Relaxed structures from a DFT study of Si2Cl6 adsorbed on Ru(0001), with a full layer of H in fcc hollows

They can include metastable forms and reference structures, such as a clean host or a free molecule. Learned potentials proposed many of the starting structures, and made any amorphous part.

A slab (Cl6H16Ru64Si2), relaxed in r2SCAN+rVV10 with the first 32 atoms held:
88
Lattice="10.788 0 0 -5.394 9.3427 0 0 0 28" pbc="T T F"
Ru 0 1.557 5
Ru 2.697 1.557 5
Ru 5.394 1.557 5
Ru 8.091 1.557 5
Ru -1.349 3.893 5
Ru 1.349 3.893 5
Ru 4.045 3.893 5
Ru 6.743 3.893 5
Ru -2.697 6.229 5
Ru 0 6.229 5
Ru 2.697 6.229 5
Ru 5.394 6.229 5
Ru -4.045 8.564 5
Ru -1.349 8.564 5
Ru 1.349 8.564 5
Ru 4.045 8.564 5
Ru 1.349 0.779 7.126
Ru 4.045 0.779 7.126
Ru 6.743 0.779 7.126
Ru 9.44 0.779 7.126
Ru 0 3.114 7.126
Ru 2.697 3.114 7.126
Ru 5.394 3.114 7.126
Ru 8.091 3.114 7.126
Ru -1.349 5.45 7.126
Ru 1.349 5.45 7.126
Ru 4.045 5.45 7.126
Ru 6.743 5.45 7.126
Ru -2.697 7.786 7.126
Ru 0 7.786 7.126
Ru 2.697 7.786 7.126
Ru 5.394 7.786 7.126
Ru 0.004 1.554 9.234
Ru 2.702 1.554 9.232
Ru 5.399 1.555 9.233
Ru 8.097 1.554 9.231
Ru -1.343 3.89 9.232
Ru 1.353 3.89 9.231
Ru 4.051 3.89 9.233
Ru 6.747 3.89 9.233
Ru -2.692 6.226 9.234
Ru 0.005 6.226 9.232
Ru 2.702 6.226 9.231
Ru 5.399 6.226 9.231
Ru -4.04 8.561 9.229
Ru -1.344 8.562 9.234
Ru 1.354 8.561 9.231
Ru 4.051 8.562 9.233
Ru 1.357 0.773 11.337
Ru 4.052 0.776 11.339
Ru 6.751 0.774 11.337
Ru 9.446 0.775 11.339
Ru 0.006 3.111 11.336
Ru 2.707 3.11 11.335
Ru 5.4 3.111 11.339
Ru 8.1 3.109 11.337
Ru -1.339 5.446 11.336
Ru 1.355 5.446 11.338
Ru 4.054 5.444 11.335
Ru 6.749 5.446 11.339
Ru -2.69 7.782 11.339
Ru 0.008 7.78 11.335
Ru 2.704 7.783 11.336
Ru 5.403 7.782 11.337
H 5.404 0.007 12.364
H -1.338 2.334 12.377
H 1.354 2.321 12.36
H 4.056 2.33 12.377
H 6.754 2.329 12.373
H 0.026 4.666 12.372
H 2.699 4.669 12.366
H 5.405 4.665 12.377
H 8.091 4.66 12.365
H -4.035 6.999 12.377
H -1.346 7.007 12.368
H 1.367 6.988 12.371
H 4.06 7.01 12.362
H -5.383 9.337 12.374
H -2.685 9.338 12.377
H 2.704 9.335 12.377
Cl 1.694 3.282 15.217
Cl -1.513 5.233 15.188
Cl 3.423 6.116 15.228
Cl 0.22 8.068 15.179
Si -0.059 6.295 16.139
Si 1.953 5.065 16.164
Cl -0.652 6.674 18.047
Cl 2.511 4.716 18.089

A slab (Cl6H16Ru64Si2), relaxed in r2SCAN+rVV10 with the first 32 atoms held:
88
Lattice="10.788 0 0 -5.394 9.3427 0 0 0 28" pbc="T T F"
Ru 0 1.557 5
Ru 2.697 1.557 5
Ru 5.394 1.557 5
Ru 8.091 1.557 5
Ru -1.349 3.893 5
Ru 1.349 3.893 5
Ru 4.045 3.893 5
Ru 6.743 3.893 5
Ru -2.697 6.229 5
Ru 0 6.229 5
Ru 2.697 6.229 5
Ru 5.394 6.229 5
Ru -4.045 8.564 5
Ru -1.349 8.564 5
Ru 1.349 8.564 5
Ru 4.045 8.564 5
Ru 1.349 0.779 7.126
Ru 4.045 0.779 7.126
Ru 6.743 0.779 7.126
Ru 9.44 0.779 7.126
Ru 0 3.114 7.126
Ru 2.697 3.114 7.126
Ru 5.394 3.114 7.126
Ru 8.091 3.114 7.126
Ru -1.349 5.45 7.126
Ru 1.349 5.45 7.126
Ru 4.045 5.45 7.126
Ru 6.743 5.45 7.126
Ru -2.697 7.786 7.126
Ru 0 7.786 7.126
Ru 2.697 7.786 7.126
Ru 5.394 7.786 7.126
Ru 0.005 1.555 9.232
Ru 2.702 1.554 9.233
Ru 5.399 1.555 9.233
Ru 8.096 1.555 9.23
Ru -1.343 3.89 9.235
Ru 1.353 3.89 9.232
Ru 4.051 3.891 9.232
Ru 6.748 3.89 9.231
Ru -2.692 6.226 9.232
Ru 0.004 6.226 9.231
Ru 2.702 6.226 9.232
Ru 5.399 6.226 9.232
Ru -4.04 8.561 9.232
Ru -1.344 8.561 9.232
Ru 1.354 8.561 9.233
Ru 4.05 8.561 9.232
Ru 1.359 0.776 11.337
Ru 4.051 0.775 11.336
Ru 6.752 0.775 11.338
Ru 9.445 0.775 11.335
Ru 0.009 3.11 11.336
Ru 2.704 3.107 11.336
Ru 5.403 3.11 11.337
Ru 8.098 3.109 11.338
Ru -1.34 5.446 11.339
Ru 1.355 5.446 11.337
Ru 4.054 5.447 11.337
Ru 6.749 5.446 11.338
Ru -2.689 7.781 11.338
Ru 0.007 7.78 11.338
Ru 2.706 7.781 11.338
Ru 5.401 7.779 11.336
H 1.369 2.322 12.374
H 4.06 2.337 12.365
H 6.75 2.329 12.377
H 9.441 2.324 12.367
H -2.685 4.665 12.374
H 0.011 4.673 12.372
H 2.702 4.672 12.363
H 5.403 4.665 12.374
H -4.035 7.004 12.374
H -1.339 7.005 12.377
H 1.358 7.001 12.374
H 4.057 7.001 12.377
H -5.391 9.342 12.357
H -2.695 9.33 12.371
H 0.02 9.331 12.363
H 2.709 9.337 12.376
Cl 4.358 0.621 15.182
Cl -0.056 2.946 15.203
Cl 3.584 3.849 15.222
Cl -4.656 9.061 15.248
Si 1.015 1.511 16.172
Si 3.305 2.064 16.159
Cl 0.352 1.376 18.09
Cl 3.987 2.202 18.07

A slab (Cl6H16Ru64Si2), relaxed in r2SCAN+rVV10 with the first 32 atoms held:
88
Lattice="10.788 0 0 -5.394 9.3427 0 0 0 28" pbc="T T F"
Ru 0 1.557 5
Ru 2.697 1.557 5
Ru 5.394 1.557 5
Ru 8.091 1.557 5
Ru -1.349 3.893 5
Ru 1.349 3.893 5
Ru 4.045 3.893 5
Ru 6.743 3.893 5
Ru -2.697 6.229 5
Ru 0 6.229 5
Ru 2.697 6.229 5
Ru 5.394 6.229 5
Ru -4.045 8.564 5
Ru -1.349 8.564 5
Ru 1.349 8.564 5
Ru 4.045 8.564 5
Ru 1.349 0.779 7.126
Ru 4.045 0.779 7.126
Ru 6.743 0.779 7.126
Ru 9.44 0.779 7.126
Ru 0 3.114 7.126
Ru 2.697 3.114 7.126
Ru 5.394 3.114 7.126
Ru 8.091 3.114 7.126
Ru -1.349 5.45 7.126
Ru 1.349 5.45 7.126
Ru 4.045 5.45 7.126
Ru 6.743 5.45 7.126
Ru -2.697 7.786 7.126
Ru 0 7.786 7.126
Ru 2.697 7.786 7.126
Ru 5.394 7.786 7.126
Ru 0.005 1.555 9.232
Ru 2.702 1.554 9.231
Ru 5.4 1.555 9.233
Ru 8.096 1.554 9.234
Ru -1.344 3.89 9.231
Ru 1.354 3.89 9.231
Ru 4.051 3.89 9.232
Ru 6.748 3.89 9.23
Ru -2.692 6.226 9.234
Ru 0.005 6.225 9.233
Ru 2.702 6.226 9.233
Ru 5.399 6.225 9.232
Ru -4.04 8.561 9.233
Ru -1.343 8.562 9.232
Ru 1.353 8.562 9.231
Ru 4.051 8.562 9.233
Ru 1.356 0.772 11.338
Ru 4.054 0.774 11.336
Ru 6.75 0.773 11.339
Ru 9.447 0.772 11.336
Ru 0.008 3.111 11.336
Ru 2.704 3.112 11.336
Ru 5.402 3.111 11.338
Ru 8.098 3.111 11.338
Ru -1.34 5.445 11.338
Ru 1.356 5.444 11.338
Ru 4.053 5.444 11.338
Ru 6.75 5.445 11.339
Ru -2.691 7.782 11.336
Ru 0.009 7.783 11.337
Ru 2.703 7.783 11.337
Ru 5.403 7.783 11.336
H 2.703 0.004 12.368
H -1.34 2.341 12.364
H 1.352 2.328 12.368
H 4.06 2.332 12.366
H 6.754 2.329 12.375
H -2.687 4.668 12.376
H 0.01 4.665 12.376
H 2.709 4.665 12.377
H 5.404 4.669 12.377
H -4.032 6.994 12.37
H -1.331 6.995 12.364
H 1.359 7.002 12.374
H 4.045 6.997 12.36
H -5.373 9.338 12.37
H 0.008 9.336 12.377
H 2.705 9.333 12.376
Cl 9.857 1.184 15.211
Cl 2.758 1.869 15.227
Cl 5.078 7.264 15.2
Cl -2.04 7.945 15.209
Si 2.372 0.106 16.167
Si 5.449 9.02 16.16
Cl 3.041 0.217 18.084
Cl 4.771 8.887 18.072

A slab (Cl6H16Ru64Si2), relaxed in r2SCAN+rVV10 with the first 32 atoms held:
88
Lattice="10.788 0 0 -5.394 9.3427 0 0 0 28" pbc="T T F"
Ru 0 1.557 5
Ru 2.697 1.557 5
Ru 5.394 1.557 5
Ru 8.091 1.557 5
Ru -1.349 3.893 5
Ru 1.349 3.893 5
Ru 4.045 3.893 5
Ru 6.743 3.893 5
Ru -2.697 6.229 5
Ru 0 6.229 5
Ru 2.697 6.229 5
Ru 5.394 6.229 5
Ru -4.045 8.564 5
Ru -1.349 8.564 5
Ru 1.349 8.564 5
Ru 4.045 8.564 5
Ru 1.349 0.779 7.126
Ru 4.045 0.779 7.126
Ru 6.743 0.779 7.126
Ru 9.44 0.779 7.126
Ru 0 3.114 7.126
Ru 2.697 3.114 7.126
Ru 5.394 3.114 7.126
Ru 8.091 3.114 7.126
Ru -1.349 5.45 7.126
Ru 1.349 5.45 7.126
Ru 4.045 5.45 7.126
Ru 6.743 5.45 7.126
Ru -2.697 7.786 7.126
Ru 0 7.786 7.126
Ru 2.697 7.786 7.126
Ru 5.394 7.786 7.126
Ru 0.005 1.554 9.233
Ru 2.702 1.555 9.234
Ru 5.4 1.555 9.232
Ru 8.096 1.555 9.232
Ru -1.344 3.89 9.231
Ru 1.354 3.89 9.233
Ru 4.051 3.89 9.232
Ru 6.747 3.891 9.232
Ru -2.692 6.226 9.232
Ru 0.005 6.226 9.231
Ru 2.703 6.226 9.232
Ru 5.4 6.225 9.23
Ru -4.04 8.562 9.233
Ru -1.343 8.561 9.232
Ru 1.353 8.562 9.233
Ru 4.051 8.561 9.232
Ru 1.357 0.776 11.336
Ru 4.053 0.774 11.337
Ru 6.75 0.775 11.338
Ru 9.446 0.774 11.337
Ru 0.01 3.109 11.336
Ru 2.704 3.109 11.336
Ru 5.402 3.11 11.338
Ru 8.098 3.11 11.336
Ru -1.341 5.447 11.336
Ru 1.356 5.446 11.337
Ru 4.054 5.446 11.337
Ru 6.75 5.446 11.338
Ru -2.689 7.781 11.338
Ru 0.007 7.781 11.338
Ru 2.705 7.781 11.338
Ru 5.402 7.781 11.337
H -1.339 2.324 12.367
H 1.352 2.334 12.371
H 4.063 2.323 12.368
H 6.753 2.331 12.376
H -2.687 4.666 12.371
H 0.015 4.67 12.366
H 2.707 4.678 12.366
H 5.401 4.664 12.376
H -4.036 7.005 12.376
H -1.339 7 12.376
H 1.359 7.001 12.374
H 4.057 7 12.375
H -2.677 9.335 12.368
H 0.01 9.337 12.374
H 2.708 9.338 12.374
H 5.393 9.331 12.365
Cl -1.15 3.791 15.116
Cl 1.291 0.438 15.174
Cl 2.974 3.311 15.177
Si 1.765 2.089 16.267
Si -0.187 3.232 16.82
Cl 9.398 2.009 17.913
Cl 0.292 4.883 17.906
Cl 2.725 1.525 17.969

A slab (Cl6H16Ru64Si2), relaxed in rev-vdW-DF2 with the first 32 atoms held:
88
Lattice="10.8452 0 0 -5.4226 9.3922 0 0 0 28.1484" pbc="T T F"
Ru 0 1.565 5.027
Ru 2.711 1.565 5.027
Ru 5.423 1.565 5.027
Ru 8.134 1.565 5.027
Ru -1.356 3.914 5.027
Ru 1.356 3.914 5.027
Ru 4.066 3.914 5.027
Ru 6.779 3.914 5.027
Ru -2.711 6.262 5.027
Ru 0 6.262 5.027
Ru 2.711 6.262 5.027
Ru 5.423 6.262 5.027
Ru -4.066 8.609 5.027
Ru -1.356 8.609 5.027
Ru 1.356 8.609 5.027
Ru 4.066 8.609 5.027
Ru 1.356 0.783 7.164
Ru 4.066 0.783 7.164
Ru 6.779 0.783 7.164
Ru 9.49 0.783 7.164
Ru 0 3.131 7.164
Ru 2.711 3.131 7.164
Ru 5.423 3.131 7.164
Ru 8.134 3.131 7.164
Ru -1.356 5.479 7.164
Ru 1.356 5.479 7.164
Ru 4.066 5.479 7.164
Ru 6.779 5.479 7.164
Ru -2.711 7.827 7.164
Ru 0 7.827 7.164
Ru 2.711 7.827 7.164
Ru 5.423 7.827 7.164
Ru 0.005 1.562 9.282
Ru 2.716 1.562 9.28
Ru 5.428 1.563 9.281
Ru 8.14 1.562 9.28
Ru -1.35 3.911 9.28
Ru 1.36 3.91 9.28
Ru 4.072 3.911 9.281
Ru 6.783 3.911 9.281
Ru -2.707 6.259 9.282
Ru 0.005 6.259 9.28
Ru 2.716 6.259 9.28
Ru 5.428 6.259 9.28
Ru -4.062 8.607 9.278
Ru -1.351 8.607 9.282
Ru 1.361 8.607 9.28
Ru 4.072 8.607 9.282
Ru 1.363 0.778 11.396
Ru 4.073 0.78 11.397
Ru 6.786 0.779 11.396
Ru 9.495 0.779 11.398
Ru 0.006 3.127 11.395
Ru 2.719 3.127 11.394
Ru 5.428 3.128 11.398
Ru 8.141 3.126 11.396
Ru -1.347 5.475 11.394
Ru 1.361 5.476 11.396
Ru 4.074 5.474 11.393
Ru 6.784 5.475 11.397
Ru -2.705 7.823 11.397
Ru 0.008 7.822 11.394
Ru 2.717 7.824 11.395
Ru 5.431 7.823 11.396
H 5.432 0.004 12.434
H -1.346 2.346 12.444
H 1.362 2.338 12.433
H 4.076 2.343 12.444
H 6.789 2.342 12.441
H 0.019 4.692 12.441
H 2.716 4.694 12.435
H 5.432 4.691 12.444
H 8.135 4.687 12.433
H -4.057 7.038 12.444
H -1.353 7.042 12.436
H 1.369 7.03 12.441
H 4.079 7.044 12.432
H -5.413 9.387 12.442
H -2.7 9.387 12.444
H 2.718 9.385 12.444
Cl 1.658 3.397 15.347
Cl -1.645 5.218 15.303
Cl 3.268 6.324 15.345
Cl -0.032 8.143 15.305
Si 1.84 5.204 16.296
Si -0.234 6.347 16.27
Cl 2.423 4.883 18.232
Cl -0.859 6.69 18.189

A slab (Cl6H16Ru64Si2), relaxed in vdW-DF2 with the first 32 atoms held:
88
Lattice="11.1785 0 0 -5.5893 9.6809 0 0 0 29.0136" pbc="T T F"
Ru 0 1.613 5.181
Ru 2.795 1.613 5.181
Ru 5.589 1.613 5.181
Ru 8.384 1.613 5.181
Ru -1.398 4.034 5.181
Ru 1.398 4.034 5.181
Ru 4.191 4.034 5.181
Ru 6.987 4.034 5.181
Ru -2.795 6.455 5.181
Ru 0 6.455 5.181
Ru 2.795 6.455 5.181
Ru 5.589 6.455 5.181
Ru -4.191 8.874 5.181
Ru -1.398 8.874 5.181
Ru 1.398 8.874 5.181
Ru 4.191 8.874 5.181
Ru 1.398 0.807 7.384
Ru 4.191 0.807 7.384
Ru 6.987 0.807 7.384
Ru 9.782 0.807 7.384
Ru 0 3.227 7.384
Ru 2.795 3.227 7.384
Ru 5.589 3.227 7.384
Ru 8.384 3.227 7.384
Ru -1.398 5.647 7.384
Ru 1.398 5.647 7.384
Ru 4.191 5.647 7.384
Ru 6.987 5.647 7.384
Ru -2.795 8.068 7.384
Ru 0 8.068 7.384
Ru 2.795 8.068 7.384
Ru 5.589 8.068 7.384
Ru 0.005 1.61 9.567
Ru 2.8 1.61 9.566
Ru 5.595 1.611 9.567
Ru 8.39 1.61 9.566
Ru -1.392 4.031 9.565
Ru 1.403 4.03 9.564
Ru 4.198 4.031 9.566
Ru 6.992 4.031 9.567
Ru -2.79 6.451 9.567
Ru 0.005 6.451 9.565
Ru 2.801 6.452 9.564
Ru 5.595 6.451 9.565
Ru -4.186 8.871 9.564
Ru -1.392 8.872 9.567
Ru 1.403 8.871 9.565
Ru 4.198 8.872 9.567
Ru 1.405 0.802 11.748
Ru 4.198 0.804 11.749
Ru 6.994 0.803 11.748
Ru 9.787 0.804 11.749
Ru 0.005 3.224 11.745
Ru 2.803 3.223 11.744
Ru 5.594 3.224 11.749
Ru 8.391 3.223 11.748
Ru -1.39 5.644 11.743
Ru 1.403 5.644 11.745
Ru 4.199 5.643 11.744
Ru 6.992 5.644 11.749
Ru -2.789 8.064 11.749
Ru 0.007 8.063 11.743
Ru 2.8 8.065 11.745
Ru 5.597 8.064 11.748
H 5.596 0.003 12.765
H -1.39 2.42 12.773
H 1.4 2.412 12.762
H 4.199 2.417 12.773
H 6.994 2.417 12.77
H 0.018 4.838 12.767
H 2.794 4.841 12.761
H 5.595 4.837 12.773
H 8.385 4.834 12.766
H 1.409 7.246 12.767
H -4.185 7.256 12.773
H -1.396 7.261 12.764
H 4.201 7.263 12.761
H -5.583 9.677 12.771
H -2.787 9.678 12.774
H 2.799 9.675 12.773
Cl 1.86 3.437 15.779
Cl -1.443 5.353 15.76
Cl 3.555 6.357 15.784
Cl 0.253 8.273 15.757
Si 2.086 5.257 16.745
Si 0.017 6.459 16.731
Cl 2.679 4.91 18.698
Cl -0.595 6.817 18.676
